Relaxed structures from a DFT study of interstitial H in amorphous In-Ga oxide (In:Ga = 1:5)

They can include metastable forms and reference structures, such as a clean host or a free molecule. Learned potentials proposed many of the starting structures, and made any amorphous part.

A periodic cell (Ga60HIn12O108, charge +1), relaxed in HSE06:
181
Lattice="12.9607 0 0 0 12.9607 0 0 0 12.9607" pbc="T T T"
O 4.939 11.822 0.145
Ga 5.462 0.976 0.306
O 12.88 2.257 0.26
O 3.281 4.983 0.256
Ga 11.96 3.881 0.411
O 10.654 9.854 0.522
Ga 4.52 6.276 0.812
O 7.901 10.832 0.945
Ga 3.13 12.272 0.917
O 5.201 2.911 0.952
O 0.561 4.945 0.983
O 10.842 6.807 0.953
Ga 8.635 12.649 1.03
O 7.878 7.245 1.053
O 3.507 7.772 1.102
Ga 9.36 2.963 1.238
Ga 11.618 11.782 1.207
O 7.866 4.037 1.281
O 5.625 9.381 1.296
O 1.062 7.903 1.367
In 12.132 8.577 1.385
Ga 6.169 11.204 1.547
O 2.339 2.665 1.583
O 4.304 0.569 1.743
O 2.675 10.585 1.727
O 6.879 0.066 1.81
Ga 0.59 1.522 1.843
O 10.742 4.071 1.947
O 1.653 12.931 1.927
O 9.003 1.376 1.993
O 12.698 10.549 2.041
O 5.784 5.693 2.054
O 12.041 0.419 2.247
Ga 6.181 3.884 2.23
In 9.347 9.744 2.222
O 9.988 11.78 2.241
Ga 1.56 4.183 2.285
Ga 4.097 9.488 2.28
Ga 10.367 5.861 2.433
Ga 3.747 2.108 2.57
Ga 1.209 11.318 2.741
Ga 7.329 7.111 2.815
Ga 2.038 7.337 2.821
O 2.575 5.531 3.038
O 0.375 2.986 3.113
O 10.924 8.501 3.127
O 5.047 11.096 3.067
Ga 7.53 1.074 3.277
O 7.797 8.98 3.264
O 4.513 3.532 3.55
O 8.824 6.111 3.491
O 6.931 2.819 3.617
O 3.362 8.454 3.583
O 11.655 5.781 3.731
In 10.778 0.126 3.822
O 3.414 1.098 4.136
O 6.138 7.336 4.236
O 0.777 7.499 4.152
Ga 4.606 12.527 4.177
In 11.837 3.713 4.304
O 8.845 0.57 4.452
Ga 3.682 4.997 4.485
Ga 11.785 7.519 4.491
O 0.861 11.398 4.533
H 8.114 11.331 4.582
O 6.236 0.345 4.695
Ga 6.946 9.187 4.893
O 9.877 3.84 4.977
O 11.377 1.603 5.215
Ga 6.013 3.09 5.234
Ga 9.456 5.591 5.231
O 10.905 11.473 5.229
Ga 3.949 8.267 5.328
O 7.684 10.94 5.351
Ga 3.115 2.158 5.627
O 2.534 3.914 5.565
O 5.434 4.875 5.56
O 3.492 6.482 5.625
Ga 12.479 10.553 5.565
O 3.805 11.758 5.598
O 5.317 9.412 5.744
Ga 6.65 6.562 5.815
O 12.432 8.751 5.845
In 9.254 2.009 5.926
O 10.646 6.815 5.915
Ga 1.222 7.858 5.925
O 7.87 8.052 6.031
O 12.766 3.736 6.21
Ga 7.013 12.558 6.217
In 1.93 12.168 6.27
O 4.802 2.238 6.396
O 8.004 5.465 6.398
O 2.571 8.974 6.35
O 7.388 2.75 6.511
O 2.041 1.223 6.721
Ga 9.825 11.62 6.744
O 0.596 6.384 6.831
Ga 12.031 2.205 6.89
O 8.627 0.016 6.974
Ga 1.315 4.652 6.957
O 0.353 11.073 7.117
Ga 4.449 5.569 7.176
O 5.592 7 7.273
In 4.42 10.608 7.282
O 9.749 9.845 7.364
O 10.354 2.41 7.638
Ga 7.499 4.204 7.648
Ga 8.677 8.403 7.59
O 5.926 12.121 7.643
In 11.683 7.004 7.732
O 12.86 1.04 7.998
O 2.936 5.151 8.055
O 2.721 11.439 8.145
Ga 5.02 2.575 8.22
O 5.717 4.313 8.238
O 10.996 11.814 8.161
Ga 1.603 1.748 8.504
O 1.012 3.598 8.574
O 9.636 7.157 8.575
Ga 1.277 10.398 8.586
O 12.136 8.822 8.777
O 7.41 9.064 8.777
Ga 10.886 10.112 8.84
Ga 5.913 7.892 8.893
O 4.683 9.333 8.886
O 3.37 2.434 8.967
O 8.786 4.315 8.964
Ga 12.222 12.752 9.138
O 1.779 8.79 9.332
O 6.14 1.641 9.351
Ga 9.973 2.845 9.374
Ga 6.133 12.739 9.386
O 12.454 6.11 9.461
Ga 2.757 4.129 9.603
Ga 8.727 6.042 9.721
O 6.955 6.478 9.729
O 4.479 6.965 9.858
O 0.225 11.32 9.906
Ga 3.452 8.484 9.998
O 7.713 11.971 10.049
O 1.55 0.824 10.074
Ga 12.758 4.405 10.113
O 8.714 1.816 10.25
O 11.573 3.046 10.162
O 10.932 0.413 10.271
Ga 7.826 10.055 10.304
O 4.578 12.289 10.339
O 9.876 10.42 10.355
In 0.208 7.936 10.45
Ga 5.542 5.564 10.626
Ga 9.14 0.022 10.704
O 4.215 4.262 10.812
Ga 3.1 0.452 10.886
Ga 7.067 2.407 10.889
O 1.492 4.308 10.975
O 6.794 4.168 11.321
O 6.192 9.888 11.253
O 9.225 5.836 11.482
O 11.36 7.982 11.509
Ga 4.658 10.834 11.536
O 8.434 8.738 11.57
O 3.482 9.385 11.643
O 1.72 7.085 11.705
Ga 0.735 11.331 11.729
Ga 10.14 9.316 11.816
O 12.116 5.078 11.917
O 6.849 1.123 12.144
In 11.464 1.261 12.058
O 3.939 1.605 12.078
Ga 10.849 6.348 12.132
O 0.704 9.548 12.148
O 2.418 12.106 12.122
Ga 1.549 5.421 12.449
O 5.772 6.526 12.351
Ga 4.008 3.408 12.491
O 9.618 12.904 12.485
O 12.387 12.305 12.585
O 10.349 2.925 12.677
In 7.634 5.475 12.809
In 6.758 8.547 12.772
Ga 2.158 8.54 12.856

A periodic cell (Ga60HIn12O108, charge +1), relaxed in r2SCAN:
181
Lattice="12.9607 0 0 0 12.9607 0 0 0 12.9607" pbc="T T T"
O 12.891 2.286 0.24
O 4.922 11.838 0.16
O 3.271 4.997 0.28
Ga 5.505 0.918 0.397
Ga 11.953 3.901 0.426
O 10.609 9.869 0.526
Ga 4.525 6.289 0.788
O 7.892 10.785 0.912
Ga 3.111 12.261 0.901
O 0.549 4.977 1
O 10.809 6.794 0.995
Ga 8.613 12.646 0.98
O 5.179 2.849 1.052
O 7.878 7.279 1.119
O 3.466 7.755 1.121
Ga 11.562 11.798 1.147
Ga 9.358 2.954 1.243
O 5.601 9.342 1.241
O 7.867 4.034 1.323
O 1.031 7.931 1.342
In 12.081 8.579 1.397
O 2.386 2.698 1.506
Ga 6.18 11.14 1.543
O 2.643 10.574 1.706
O 6.853 0.033 1.797
Ga 0.557 1.518 1.821
O 4.314 0.501 1.924
O 1.65 12.946 1.912
O 8.955 1.361 1.952
O 10.736 4.057 1.994
O 5.795 5.692 2.02
O 12.658 10.572 1.995
O 12.018 0.424 2.224
Ga 4.08 9.46 2.228
O 9.951 11.802 2.214
Ga 6.191 3.889 2.275
Ga 1.575 4.189 2.27
In 9.314 9.768 2.301
Ga 10.306 5.858 2.48
Ga 3.753 2.167 2.573
Ga 1.158 11.33 2.714
Ga 2.053 7.345 2.776
Ga 7.246 7.155 2.875
O 2.583 5.536 3.038
O 5.045 11.033 3.041
O 0.411 2.972 3.1
O 10.915 8.524 3.178
Ga 7.532 1.06 3.283
O 7.712 9.003 3.329
O 4.52 3.572 3.583
O 8.763 6.128 3.55
O 3.361 8.486 3.58
O 6.932 2.816 3.654
O 11.643 5.788 3.741
In 10.759 0.112 3.824
Ga 4.596 12.644 3.883
O 0.812 7.508 4.13
O 3.357 1.162 4.153
In 11.816 3.691 4.281
O 5.957 7.253 4.262
O 8.859 0.651 4.455
Ga 3.672 5.015 4.508
Ga 11.826 7.513 4.514
O 0.823 11.377 4.523
O 6.191 0.312 4.626
H 3.478 10.77 4.908
O 9.865 3.844 5.027
Ga 7.124 9.425 5.037
O 11.414 1.61 5.204
Ga 4.182 8.17 5.224
O 10.857 11.424 5.174
Ga 6.031 3.109 5.277
Ga 9.451 5.595 5.284
O 3.648 11.653 5.275
O 2.528 3.935 5.593
O 5.417 4.879 5.629
O 3.439 6.495 5.639
Ga 12.407 10.522 5.564
O 7.903 10.976 5.596
Ga 3.126 2.199 5.655
O 5.38 9.517 5.693
Ga 6.647 6.572 5.821
O 10.645 6.842 5.931
Ga 1.389 7.848 5.88
O 12.517 8.722 5.877
In 9.24 1.983 6.005
O 7.869 8.027 6.003
O 12.771 3.767 6.202
O 2.76 9.007 6.25
Ga 7.002 12.511 6.153
In 1.814 12.217 6.259
O 4.815 2.234 6.421
O 8.003 5.506 6.478
O 7.38 2.795 6.57
Ga 9.569 11.49 6.575
O 2.105 1.215 6.765
O 0.668 6.422 6.823
Ga 12.054 2.223 6.877
O 8.56 0.087 7.001
Ga 1.312 4.665 6.98
O 0.273 11.088 7.119
Ga 4.44 5.582 7.224
O 5.546 7.058 7.255
O 9.8 9.716 7.295
In 4.387 10.485 7.303
Ga 8.699 8.313 7.581
O 5.79 12.135 7.557
O 10.401 2.43 7.672
Ga 7.498 4.232 7.718
In 11.747 7.062 7.708
O 12.883 1.007 7.954
O 2.691 11.41 8.036
O 10.833 11.813 8.041
O 2.928 5.144 8.098
Ga 5.029 2.578 8.245
O 5.704 4.338 8.323
Ga 1.596 1.737 8.546
O 0.991 3.586 8.592
O 9.682 7.133 8.614
Ga 1.224 10.373 8.564
O 7.415 9.039 8.737
O 12.167 8.886 8.788
Ga 10.846 10.128 8.774
Ga 5.922 7.866 8.919
O 3.373 2.425 8.993
O 8.805 4.303 9.019
O 4.694 9.316 8.972
Ga 12.107 12.7 8.99
O 1.802 8.782 9.305
Ga 6.107 12.718 9.302
O 6.133 1.624 9.373
Ga 9.983 2.821 9.406
O 12.481 6.12 9.451
Ga 2.769 4.115 9.649
O 6.966 6.447 9.718
Ga 8.754 6.039 9.761
O 0.198 11.358 9.844
O 4.475 6.902 9.854
Ga 3.443 8.423 10.044
O 7.689 11.958 9.976
O 1.563 0.847 10.131
Ga 12.758 4.411 10.121
O 10.912 0.405 10.199
O 11.594 3.014 10.218
O 8.713 1.796 10.272
Ga 7.826 10.047 10.258
O 9.868 10.446 10.332
O 4.571 12.277 10.315
In 0.204 7.96 10.46
Ga 5.555 5.492 10.625
Ga 9.141 12.934 10.653
Ga 3.127 0.456 10.905
Ga 7.067 2.376 10.924
O 4.211 4.197 10.884
O 1.487 4.307 11.002
O 6.22 9.916 11.259
O 6.809 4.148 11.352
O 9.216 5.83 11.53
O 11.367 7.993 11.549
O 8.456 8.691 11.497
Ga 4.663 10.832 11.526
O 1.753 7.106 11.69
O 3.502 9.365 11.672
Ga 0.713 11.376 11.668
Ga 10.134 9.338 11.803
O 12.118 5.103 11.922
In 11.49 1.312 11.964
O 0.698 9.582 12.08
O 2.422 12.08 12.103
O 6.87 1.109 12.201
O 3.937 1.534 12.194
Ga 10.836 6.361 12.166
O 5.777 6.536 12.332
O 9.625 12.864 12.445
Ga 1.54 5.449 12.458
Ga 3.937 3.354 12.59
O 12.383 12.347 12.55
O 10.348 2.947 12.681
In 6.816 8.555 12.757
In 7.615 5.488 12.864
Ga 2.129 8.584 12.853

A periodic cell (Ga60HIn12O108, charge +1), relaxed in HSE06:
181
Lattice="12.9607 0 0 0 12.9607 0 0 0 12.9607" pbc="T T T"
O 4.916 11.843 0.163
O 12.852 2.263 0.252
O 3.276 4.97 0.258
Ga 5.5 0.927 0.397
Ga 11.932 3.888 0.401
O 10.617 9.855 0.549
Ga 4.511 6.274 0.791
Ga 3.107 12.264 0.914
O 5.161 2.847 1.031
O 0.546 4.959 0.963
O 10.817 6.821 0.997
O 7.905 10.82 0.961
Ga 8.622 12.654 0.996
O 7.846 7.253 1.115
O 3.471 7.755 1.095
Ga 9.34 2.96 1.227
O 5.608 9.362 1.233
Ga 11.592 11.804 1.189
O 7.837 4.018 1.311
O 1.034 7.945 1.352
In 12.088 8.584 1.423
Ga 6.181 11.159 1.541
O 2.324 2.673 1.562
O 2.654 10.587 1.73
O 6.845 0.06 1.792
Ga 0.559 1.529 1.835
O 4.306 0.507 1.915
O 8.953 1.368 1.948
O 10.709 4.084 1.939
O 1.646 12.944 1.922
O 5.765 5.673 2.014
O 12.678 10.567 2.013
Ga 4.087 9.463 2.216
O 9.976 11.813 2.225
O 12.041 0.414 2.268
Ga 6.158 3.881 2.268
Ga 1.535 4.194 2.27
In 9.332 9.794 2.314
Ga 10.327 5.862 2.469
Ga 3.729 2.157 2.571
Ga 1.171 11.337 2.732
Ga 2.046 7.348 2.782
Ga 7.287 7.166 2.885
O 2.552 5.534 3.029
O 5.049 11.043 3.033
O 0.355 3.001 3.098
O 10.925 8.535 3.188
Ga 7.536 1.068 3.281
O 7.754 9.004 3.339
O 4.494 3.572 3.55
O 8.793 6.135 3.544
O 6.9 2.807 3.646
O 3.38 8.466 3.558
O 11.644 5.787 3.743
In 10.77 0.12 3.848
Ga 4.617 12.647 3.888
O 0.808 7.511 4.135
O 3.382 1.154 4.161
In 11.822 3.707 4.32
O 6.001 7.253 4.252
O 8.874 0.676 4.444
Ga 3.662 5 4.483
Ga 11.824 7.517 4.518
O 0.841 11.381 4.538
O 6.215 0.293 4.629
H 3.506 10.768 4.904
O 9.876 3.849 5.027
Ga 7.136 9.411 5.04
O 11.412 1.614 5.225
Ga 4.17 8.164 5.214
O 10.874 11.434 5.19
Ga 6.048 3.108 5.284
Ga 9.463 5.6 5.276
O 3.667 11.647 5.273
O 2.535 3.926 5.592
O 5.425 4.865 5.606
O 3.471 6.477 5.612
Ga 12.425 10.539 5.58
O 7.91 10.961 5.604
Ga 3.135 2.192 5.659
O 5.382 9.496 5.685
Ga 6.653 6.571 5.818
O 10.667 6.83 5.937
Ga 1.363 7.864 5.883
O 12.518 8.739 5.868
In 9.251 1.984 6.003
O 7.868 8.027 6.027
O 12.777 3.765 6.217
O 2.759 8.989 6.231
Ga 7.019 12.496 6.155
In 1.843 12.209 6.257
O 4.827 2.228 6.411
O 8.007 5.497 6.452
O 7.399 2.793 6.562
Ga 9.582 11.482 6.584
O 2.1 1.205 6.753
O 0.663 6.428 6.821
Ga 12.05 2.226 6.894
O 8.58 0.079 6.982
Ga 1.318 4.674 6.976
O 0.306 11.095 7.125
Ga 4.446 5.563 7.188
O 5.552 7.036 7.254
O 9.787 9.72 7.32
In 4.415 10.482 7.292
Ga 8.693 8.318 7.603
O 5.812 12.12 7.562
O 10.393 2.44 7.669
Ga 7.506 4.235 7.702
In 11.742 7.053 7.72
O 12.88 1.021 7.974
O 2.723 11.4 8.017
O 10.859 11.795 8.048
O 2.934 5.164 8.077
Ga 5.036 2.578 8.234
O 5.713 4.328 8.286
Ga 1.606 1.742 8.535
O 1.004 3.592 8.581
O 9.668 7.114 8.61
Ga 1.249 10.404 8.58
O 12.15 8.868 8.793
O 7.415 9.021 8.771
Ga 10.844 10.12 8.791
Ga 5.916 7.855 8.912
O 4.698 9.31 8.946
O 3.374 2.456 8.952
O 8.793 4.306 9.018
Ga 12.106 12.708 9.003
O 1.795 8.804 9.316
Ga 6.103 12.709 9.309
O 6.121 1.614 9.367
Ga 9.976 2.829 9.403
O 12.487 6.125 9.447
Ga 2.755 4.127 9.617
O 6.957 6.438 9.716
Ga 8.743 6.033 9.769
O 4.476 6.928 9.869
O 0.213 11.374 9.854
Ga 3.445 8.447 10.031
O 7.684 11.953 9.988
O 1.601 0.84 10.105
Ga 12.744 4.419 10.123
O 10.903 0.399 10.213
O 11.585 3.026 10.199
O 8.7 1.801 10.255
Ga 7.825 10.042 10.283
O 9.863 10.423 10.341
O 4.571 12.265 10.326
In 0.197 7.962 10.456
Ga 5.547 5.512 10.627
Ga 9.121 12.951 10.658
O 4.205 4.217 10.847
Ga 3.131 0.442 10.919
Ga 7.057 2.377 10.911
O 1.479 4.321 10.978
O 6.214 9.903 11.273
O 6.782 4.142 11.356
O 9.193 5.849 11.543
O 11.354 7.992 11.533
O 8.445 8.719 11.548
Ga 4.669 10.829 11.542
O 1.725 7.099 11.695
O 3.491 9.377 11.661
Ga 0.707 11.371 11.684
Ga 10.135 9.337 11.825
O 12.073 5.093 11.912
In 11.458 1.282 11.989
O 0.701 9.578 12.079
O 2.406 12.092 12.123
O 6.846 1.116 12.184
O 3.934 1.546 12.18
Ga 10.823 6.372 12.174
O 5.77 6.525 12.336
Ga 1.556 5.433 12.445
O 9.602 12.876 12.442
Ga 3.99 3.365 12.533
O 12.366 12.331 12.567
O 10.329 2.919 12.669
In 6.788 8.525 12.758
Ga 2.123 8.568 12.843
In 7.597 5.472 12.866

A periodic cell (Ga60HIn12O108, charge +1), relaxed in r2SCAN:
181
Lattice="12.9607 0 0 0 12.9607 0 0 0 12.9607" pbc="T T T"
O 4.947 11.787 0.111
O 3.303 4.962 0.249
Ga 5.492 0.969 0.294
O 12.875 2.245 0.304
Ga 11.971 3.881 0.452
O 10.648 9.824 0.492
Ga 4.547 6.267 0.737
Ga 11.473 11.552 0.899
Ga 3.149 12.243 0.88
O 5.223 2.892 0.956
O 0.574 4.971 0.994
O 10.848 6.783 1.012
O 3.557 7.761 1.048
O 7.918 10.828 0.982
Ga 8.62 12.665 0.99
O 7.918 7.299 1.108
Ga 9.379 2.915 1.261
O 7.899 3.989 1.343
O 1.1 7.96 1.349
O 5.704 9.348 1.322
O 2.696 10.338 1.256
In 12.132 8.533 1.434
Ga 6.151 11.195 1.542
O 2.35 2.691 1.568
H 1.773 10.258 1.583
O 4.295 0.577 1.69
O 6.864 0.054 1.798
Ga 0.701 1.593 1.848
O 5.869 5.658 1.883
O 12.819 10.603 1.853
O 1.745 12.914 1.939
O 9.045 1.313 2.017
O 10.757 4.034 2.004
Ga 4.12 9.377 2.195
O 10.083 11.796 2.168
Ga 6.184 3.868 2.263
Ga 1.589 4.224 2.302
In 9.318 9.787 2.326
O 12.294 0.371 2.537
Ga 3.794 2.138 2.527
Ga 10.322 5.826 2.477
Ga 2.018 7.345 2.825
Ga 7.307 7.183 2.862
O 4.815 11.12 2.908
Ga 0.537 11.93 2.912
O 2.605 5.57 3.026
O 0.413 3.033 3.132
O 10.947 8.593 3.179
Ga 7.471 1.015 3.313
O 7.75 9.021 3.369
O 4.524 3.601 3.483
O 8.799 6.135 3.536
O 3.329 8.486 3.553
O 6.909 2.78 3.658
In 10.676 0.135 3.821
O 11.64 5.807 3.752
O 3.414 1.148 4.1
Ga 4.507 12.502 4.137
O 6.001 7.175 4.172
O 0.765 7.52 4.151
In 11.808 3.701 4.297
O 8.796 0.624 4.492
Ga 3.709 5.021 4.486
Ga 11.787 7.533 4.535
O 6.183 0.229 4.631
O 0.676 11.485 4.642
O 9.851 3.846 5.014
Ga 7.128 9.414 5.07
O 11.361 1.613 5.213
O 10.795 11.429 5.182
Ga 6.048 3.098 5.294
Ga 9.441 5.595 5.28
Ga 4.061 8.254 5.254
O 2.548 3.925 5.543
Ga 3.129 2.169 5.62
O 5.41 4.854 5.601
O 3.468 6.506 5.611
O 3.691 11.757 5.557
O 5.374 9.483 5.651
Ga 12.335 10.558 5.674
O 7.889 10.961 5.656
Ga 6.637 6.562 5.765
O 10.623 6.845 5.947
Ga 1.302 7.875 5.915
O 12.468 8.743 5.902
In 9.239 1.986 6.02
O 7.879 8.002 5.997
O 12.777 3.749 6.2
Ga 7.017 12.528 6.18
O 2.676 8.987 6.313
In 1.847 12.196 6.32
O 4.814 2.218 6.408
O 7.989 5.494 6.456
O 7.383 2.791 6.589
Ga 9.545 11.48 6.606
O 2.04 1.26 6.724
O 0.634 6.398 6.811
Ga 12.055 2.204 6.869
Ga 1.323 4.652 6.942
O 8.578 0.1 7.031
Ga 4.439 5.598 7.194
O 5.568 7.046 7.214
In 4.372 10.601 7.22
O 0.269 11.085 7.193
O 9.828 9.687 7.286
Ga 8.731 8.277 7.565
O 5.846 12.164 7.593
O 10.411 2.464 7.672
Ga 7.498 4.247 7.725
In 11.737 7.019 7.736
O 12.864 0.999 7.961
O 2.922 5.142 8.051
O 10.827 11.788 8.053
Ga 5.038 2.576 8.236
O 2.684 11.426 8.158
O 5.7 4.342 8.298
Ga 1.589 1.737 8.519
O 0.999 3.587 8.581
O 9.695 7.1 8.624
Ga 1.248 10.36 8.604
O 7.461 9.035 8.72
Ga 5.947 7.9 8.842
O 12.158 8.835 8.814
Ga 10.864 10.097 8.772
O 4.726 9.359 8.854
O 3.38 2.414 8.983
O 8.798 4.285 9.042
Ga 12.127 12.663 8.984
O 1.797 8.734 9.274
Ga 6.157 12.74 9.317
O 6.17 1.651 9.372
Ga 9.997 2.813 9.408
O 12.486 6.088 9.471
Ga 2.755 4.117 9.603
O 6.992 6.445 9.649
Ga 8.764 6.023 9.786
O 4.512 6.949 9.778
Ga 3.484 8.471 9.925
O 0.187 11.329 9.87
O 7.724 11.952 10.003
O 1.55 0.852 10.108
Ga 12.772 4.384 10.128
O 10.937 0.365 10.21
O 11.613 2.977 10.229
Ga 7.847 10.034 10.248
O 8.755 1.782 10.3
O 9.888 10.409 10.333
O 4.607 12.305 10.302
In 0.232 7.931 10.471
Ga 5.585 5.542 10.557
Ga 9.174 12.917 10.68
Ga 3.145 0.485 10.84
O 4.218 4.29 10.789
Ga 7.105 2.385 10.918
O 1.501 4.283 10.996
O 6.237 9.894 11.23
O 6.775 4.141 11.371
O 8.454 8.672 11.501
Ga 4.688 10.835 11.467
O 9.199 5.815 11.564
O 11.39 7.939 11.564
O 3.526 9.374 11.564
O 1.759 7.084 11.71
Ga 0.769 11.379 11.657
Ga 10.147 9.26 11.761
In 11.539 1.324 11.93
O 12.106 5.052 11.932
O 4.02 1.618 12.029
O 0.736 9.577 12.058
O 2.442 12.145 12.082
O 6.941 1.099 12.199
Ga 10.837 6.315 12.185
O 5.799 6.56 12.274
Ga 4.075 3.417 12.456
Ga 1.578 5.421 12.454
O 9.687 12.784 12.474
O 12.435 12.366 12.554
O 10.365 2.906 12.699
In 6.798 8.54 12.745
Ga 2.216 8.594 12.802
In 7.581 5.467 12.912

A periodic cell (Ga60HIn12O108, charge +1), relaxed in HSE06:
181
Lattice="12.9607 0 0 0 12.9607 0 0 0 12.9607" pbc="T T T"
O 4.938 11.787 0.117
O 3.295 4.958 0.227
Ga 5.487 0.991 0.289
O 12.835 2.223 0.307
Ga 11.95 3.869 0.424
O 10.671 9.829 0.518
Ga 4.532 6.259 0.735
O 5.217 2.894 0.922
Ga 11.512 11.539 0.946
Ga 3.145 12.248 0.884
O 0.564 4.952 0.957
O 10.863 6.808 1.012
O 3.574 7.778 1.01
O 7.936 10.869 1.047
Ga 8.625 12.683 0.999
O 7.891 7.268 1.105
Ga 9.361 2.925 1.252
O 7.873 3.98 1.337
O 5.725 9.367 1.325
O 2.702 10.348 1.267
O 1.109 7.967 1.363
In 12.145 8.535 1.457
Ga 6.152 11.22 1.544
O 2.318 2.684 1.586
H 1.782 10.256 1.586
O 4.282 0.59 1.67
O 6.849 0.087 1.787
Ga 0.678 1.595 1.849
O 5.831 5.635 1.872
O 12.851 10.6 1.886
O 1.744 12.924 1.944
O 9.034 1.325 2.007
O 10.739 4.056 1.959
Ga 4.128 9.376 2.172
O 10.114 11.812 2.182
Ga 6.148 3.858 2.25
Ga 1.559 4.227 2.285
In 9.344 9.825 2.353
Ga 3.76 2.121 2.531
Ga 10.354 5.831 2.468
O 12.307 0.36 2.57
Ga 2.007 7.349 2.844
Ga 7.364 7.195 2.874
O 4.818 11.13 2.903
Ga 0.565 11.936 2.936
O 2.569 5.567 3.023
O 0.376 3.049 3.116
O 10.96 8.603 3.185
Ga 7.473 1.023 3.309
O 4.488 3.596 3.445
O 7.804 9.018 3.385
O 8.842 6.142 3.531
O 3.35 8.469 3.529
O 6.871 2.77 3.649
O 11.66 5.806 3.748
In 10.694 0.133 3.848
O 3.431 1.132 4.11
Ga 4.528 12.493 4.149
O 6.058 7.17 4.162
O 0.76 7.531 4.164
In 11.823 3.714 4.322
O 8.815 0.65 4.474
Ga 3.698 5.003 4.462
Ga 11.785 7.537 4.541
O 6.207 0.207 4.634
O 0.695 11.498 4.662
O 9.872 3.847 5.012
Ga 7.139 9.396 5.074
O 11.365 1.614 5.226
Ga 4.045 8.253 5.244
O 10.812 11.43 5.194
Ga 6.066 3.094 5.301
Ga 9.454 5.593 5.273
O 2.557 3.915 5.548
Ga 3.139 2.16 5.625
O 5.411 4.837 5.573
O 3.499 6.492 5.581
O 5.378 9.457 5.646
O 3.712 11.742 5.562
Ga 12.356 10.573 5.692
O 7.897 10.945 5.659
Ga 6.643 6.561 5.766
O 10.646 6.827 5.949
Ga 1.276 7.886 5.929
O 12.463 8.758 5.899
In 9.253 1.986 6.014
O 7.877 8.001 6.028
O 12.789 3.74 6.203
Ga 7.035 12.511 6.183
O 2.669 8.97 6.3
In 1.878 12.186 6.328
O 4.828 2.207 6.397
O 7.991 5.478 6.426
O 7.405 2.788 6.579
Ga 9.558 11.468 6.612
O 2.047 1.245 6.721
O 0.624 6.401 6.815
Ga 12.055 2.206 6.878
Ga 1.327 4.658 6.943
O 8.6 0.09 7.008
Ga 4.442 5.576 7.157
O 5.574 7.017 7.217
In 4.4 10.595 7.214
O 0.305 11.086 7.199
O 9.809 9.692 7.316
Ga 8.718 8.284 7.596
O 5.868 12.147 7.598
O 10.408 2.47 7.666
Ga 7.504 4.248 7.709
In 11.725 7.009 7.747
O 12.864 1.011 7.974
O 2.927 5.16 8.035
O 2.716 11.414 8.149
O 10.86 11.77 8.05
Ga 5.041 2.572 8.223
O 5.707 4.326 8.258
Ga 1.599 1.745 8.51
O 1.004 3.593 8.572
O 9.679 7.08 8.62
Ga 1.271 10.387 8.622
Ga 5.937 7.883 8.839
O 12.138 8.817 8.818
O 7.456 9.014 8.763
O 4.724 9.342 8.829
Ga 10.863 10.093 8.787
O 3.379 2.449 8.946
O 8.793 4.287 9.033
Ga 12.125 12.675 8.994
O 1.788 8.754 9.287
Ga 6.148 12.73 9.323
O 6.155 1.639 9.363
Ga 9.992 2.818 9.4
O 12.484 6.09 9.468
Ga 2.751 4.132 9.582
O 6.981 6.43 9.648
Ga 8.751 6.012 9.792
O 4.511 6.967 9.801
Ga 3.481 8.487 9.916
O 0.197 11.345 9.878
O 7.715 11.945 10.012
O 1.585 0.844 10.081
Ga 12.758 4.387 10.127
O 10.923 0.361 10.216
O 11.601 2.985 10.219
O 8.739 1.79 10.275
Ga 7.843 10.031 10.278
O 9.886 10.395 10.34
O 4.606 12.291 10.312
In 0.22 7.932 10.466
Ga 5.577 5.554 10.568
Ga 9.147 12.936 10.678
O 4.212 4.301 10.773
Ga 3.147 0.469 10.853
Ga 7.09 2.386 10.902
O 1.492 4.302 10.973
O 6.228 9.878 11.249
O 6.766 4.139 11.363
O 3.508 9.392 11.55
Ga 4.692 10.829 11.484
O 9.177 5.839 11.574
O 11.377 7.946 11.551
O 8.452 8.72 11.565
O 1.728 7.088 11.714
Ga 0.76 11.377 11.671
Ga 10.156 9.278 11.786
O 12.064 5.048 11.921
In 11.492 1.296 11.954
O 4.011 1.625 12.014
O 0.732 9.579 12.066
O 2.422 12.156 12.096
O 6.912 1.099 12.168
Ga 10.823 6.332 12.189
O 5.797 6.552 12.278
Ga 4.08 3.421 12.431
Ga 1.58 5.418 12.438
O 9.655 12.814 12.464
O 12.414 12.351 12.565
O 10.343 2.887 12.69
In 6.778 8.514 12.754
Ga 2.21 8.59 12.794
In 7.563 5.451 12.915
